Relaxed structures: Fm-3m Al(100) on Pnma SrHfO3(001)

6 cells of Al(100) on 1 of SrHfO3(001), with [011] along [100]; the film is strained by +2.7% and −3.5% in the plane and +0.6% along its normal. The learned potential PET-MAD placed the film on the substrate, for up to three pairs of terminations. DFT then relaxed up to 6 Å on each side of the interface, with the rest of the substrate held and the rest of the film rigid, and the same atoms of each slab alone.

The interface (Al36Hf14O42Sr14), relaxed in r2SCAN+rVV10:
106
Lattice="5.779 0 0 0 8.1463 0 0 0 44.8" pbc="T T F"
O 1.903 0.051 6.829
O 1.902 4.026 6.829
O 5.577 6.112 7.359
Sr 3.018 6.114 7.535
Sr 3.037 2.041 7.691
O 5.605 2.039 7.778
Hf 0.235 4.12 7.79
Hf 0.235 8.103 7.789
O 4.115 4.258 8.946
O 4.116 7.964 8.946
O 1.126 4.311 9.518
O 1.126 7.907 9.517
O 2.74 2.038 10.219
Hf 2.921 0.008 10.591
Hf 2.921 4.067 10.592
Sr 5.608 6.111 10.637
Sr 0.147 2.038 10.65
O 2.985 6.111 10.981
O 4.516 0.291 11.88
O 4.516 3.782 11.88
O 1.627 0.291 12.244
O 1.627 3.782 12.244
O 0.079 6.11 13.11
Hf 0 0 13.502
Sr 3.031 2.037 13.473
Hf 0 4.073 13.502
Sr 2.748 6.11 13.532
O 5.7 2.037 13.895
O 4.152 4.364 14.761
O 4.152 7.855 14.761
O 1.263 4.364 15.125
O 1.263 7.855 15.125
O 2.81 2.037 15.99
Hf 2.889 0 16.383
Sr 0.141 2.037 16.413
Hf 2.889 4.073 16.383
Sr 5.638 6.11 16.353
O 2.969 6.11 16.776
O 4.516 0.291 17.642
O 4.516 3.782 17.642
O 1.627 0.291 18.005
O 1.627 3.782 18.005
O 0.079 6.11 18.871
Sr 3.031 2.037 19.234
Hf 0 0 19.264
Hf 0 4.073 19.264
Sr 2.748 6.11 19.294
O 5.7 2.037 19.657
O 4.152 4.364 20.522
O 4.152 7.855 20.522
O 1.269 4.364 20.889
O 1.269 7.856 20.889
O 2.784 2.037 21.743
Sr 0.179 2.037 22.145
Sr 5.619 6.11 22.061
Hf 2.888 0.008 22.159
Hf 2.888 4.066 22.159
O 3.01 6.11 22.514
O 4.578 0.341 23.347
O 4.577 3.732 23.347
O 1.643 0.271 23.806
O 1.643 3.803 23.806
O 0.113 6.11 24.555
Hf 5.699 4.112 24.998
Sr 2.648 6.11 24.995
Hf 5.699 8.108 24.998
Sr 2.983 2.037 25.072
O 0.026 2.037 25.525
O 3.967 4.327 25.982
O 3.966 7.894 25.982
Al 0.366 2.037 27.451
Al 3.839 4.68 27.756
Al 3.838 7.542 27.756
Al 1.032 4.66 27.899
Al 1.032 7.56 27.899
Al 3.295 2.038 28.221
Al 5.177 6.111 29.774
Al 5.15 0.683 29.861
Al 5.15 3.392 29.861
Al 2.329 6.111 29.91
Al 2.177 0.655 30.085
Al 2.177 3.42 30.085
Al 0.762 2.038 32.008
Al 3.701 2.038 32.016
Al 0.764 4.772 31.989
Al 3.709 4.756 31.96
Al 0.764 7.449 31.989
Al 3.709 7.466 31.96
Al 2.239 0.68 33.977
Al 5.129 0.68 33.977
Al 2.239 3.396 33.977
Al 5.129 3.396 33.977
Al 2.239 6.111 33.977
Al 5.129 6.111 33.977
Al 0.794 2.036 35.997
Al 3.683 2.036 35.997
Al 0.794 4.751 35.997
Al 3.683 4.751 35.997
Al 0.794 7.466 35.997
Al 3.683 7.466 35.997
Al 2.239 0.678 38.032
Al 5.128 0.678 38.032
Al 2.239 3.394 38.032
Al 5.128 3.394 38.032
Al 2.239 6.109 38.032
Al 5.128 6.109 38.032

The strained slab of Fm-3m Al(100) alone (Al36), relaxed in r2SCAN+rVV10:
36
Lattice="5.779 0 0 0 8.1463 0 0 0 24" pbc="T T F"
Al 0.809 2.042 6.958
Al 3.699 2.042 6.958
Al 0.809 4.758 6.958
Al 3.699 4.758 6.958
Al 0.809 7.473 6.958
Al 3.699 7.473 6.958
Al 2.254 0.684 9.011
Al 5.144 0.684 9.011
Al 2.254 3.4 9.011
Al 5.144 3.4 9.011
Al 2.254 6.115 9.011
Al 5.144 6.115 9.011
Al 0.809 2.043 11.044
Al 3.699 2.043 11.044
Al 0.809 4.758 11.044
Al 3.699 4.758 11.044
Al 0.809 7.473 11.044
Al 3.699 7.473 11.044
Al 2.254 0.685 13.011
Al 5.144 0.685 13.011
Al 2.254 3.401 13.011
Al 5.144 3.401 13.011
Al 2.254 6.116 13.011
Al 5.144 6.116 13.011
Al 0.809 2.041 15.031
Al 3.698 2.041 15.031
Al 0.809 4.756 15.031
Al 3.698 4.756 15.031
Al 0.809 7.471 15.031
Al 3.698 7.471 15.031
Al 2.253 0.683 17.066
Al 5.143 0.683 17.066
Al 2.253 3.399 17.066
Al 5.143 3.399 17.066
Al 2.253 6.114 17.066
Al 5.143 6.114 17.066

The interface (Al36Hf14O42Sr14), relaxed in r2SCAN+rVV10:
106
Lattice="5.779 0 0 0 8.1463 0 0 0 44.8" pbc="T T F"
O 3.834 0.053 6.773
O 1.865 3.99 6.884
O 0.08 6.12 7.472
Sr 2.809 6.144 7.701
Sr 2.91 2.06 7.802
Hf 5.471 8.093 7.806
Hf 0.217 4.112 7.888
O 5.69 2.034 7.965
O 4.085 4.314 8.991
O 1.469 7.964 9.194
O 4.405 7.778 9.388
O 1.128 4.251 9.614
O 2.846 2.035 10.335
Hf 2.866 0.001 10.707
Sr 0.105 2.029 10.702
Hf 2.93 4.072 10.694
Sr 5.72 6.144 10.717
O 2.874 6.103 11.098
O 4.516 0.291 11.976
O 4.516 3.782 11.976
O 1.627 0.291 12.34
O 1.627 3.782 12.34
O 0.079 6.11 13.206
Hf 0 0 13.598
Sr 3.031 2.037 13.568
Hf 0 4.073 13.598
Sr 2.748 6.11 13.628
O 5.7 2.037 13.991
O 4.152 4.364 14.857
O 4.152 7.855 14.857
O 1.263 4.364 15.22
O 1.263 7.855 15.22
O 2.81 2.037 16.086
Sr 5.638 6.11 16.449
Hf 2.889 0 16.479
Sr 0.141 2.037 16.509
Hf 2.889 4.073 16.479
O 2.969 6.11 16.872
O 4.516 0.291 17.738
O 4.516 3.782 17.738
O 1.627 0.291 18.101
O 1.627 3.782 18.101
O 0.079 6.11 18.967
Sr 3.031 2.037 19.33
Hf 0 0 19.36
Hf 0 4.073 19.36
Sr 2.748 6.11 19.39
O 5.7 2.037 19.752
O 4.152 4.364 20.618
O 4.152 7.855 20.618
O 1.26 4.288 20.997
O 1.267 7.89 20.96
O 2.947 2.02 21.94
Hf 2.91 4.075 22.227
Sr 5.691 6.106 22.232
Hf 2.871 8.119 22.234
Sr 0.097 2.025 22.318
O 2.869 6.098 22.522
O 4.663 4.008 23.355
O 1.478 0.242 23.747
O 4.285 0.028 23.773
O 1.769 3.85 23.945
O 0.222 6.118 24.765
O 5.66 2.03 25.008
Sr 2.85 6.079 25.032
Sr 2.997 2.03 25.097
Hf 0.001 4.067 25.058
Hf 0.052 0.007 25.156
O 4.035 4.182 26.085
O 1.545 0.113 26.642
Al 1.309 4.182 27.892
Al 4.26 4.193 27.862
Al 1.511 1.466 27.994
Al 1.515 6.91 27.987
Al 4.421 6.968 27.971
Al 4.4 1.478 28.121
Al 2.928 5.542 29.945
Al 0.08 0.115 30.018
Al 2.931 0.114 30.003
Al 0.04 2.848 30.015
Al 2.914 2.855 29.988
Al 0.025 5.548 29.975
Al 1.486 1.481 32.018
Al 4.367 1.482 32.025
Al 1.496 4.201 32.037
Al 4.372 4.195 32.01
Al 1.481 6.903 32.014
Al 4.365 6.903 32.013
Al 0.036 0.121 33.995
Al 2.926 0.121 33.995
Al 0.036 2.836 33.995
Al 2.926 2.836 33.995
Al 0.036 5.552 33.995
Al 2.926 5.552 33.995
Al 1.48 1.476 36.015
Al 4.37 1.476 36.015
Al 1.48 4.192 36.015
Al 4.37 4.192 36.015
Al 1.48 6.907 36.015
Al 4.37 6.907 36.015
Al 0.036 0.119 38.05
Al 2.925 0.119 38.05
Al 0.036 2.834 38.05
Al 2.925 2.834 38.05
Al 0.036 5.55 38.05
Al 2.925 5.55 38.05
